Relaxed structures: bilayer BiSe2O5(OH)

The layers stand free in vacuum.

One layer alone (1 Bi, 1 H, 6 O and 2 Se atoms), relaxed in r2SCAN+rVV10:
10
Lattice="4.4841 0.085 0 -0.973 4.31 0 0 0 27" pbc="T T F"
Se 0.349 1.772 14.228
O 3.195 1.498 14.448
O 0.338 3.456 14.409
O 0.898 1.385 15.851
Bi 1.615 4.324 16.109
O -0.041 3.696 17.644
O 2.841 1.744 17.696
Se -0.167 2.162 18.336
H 2.976 3.269 19.884
O 3.768 2.716 19.97
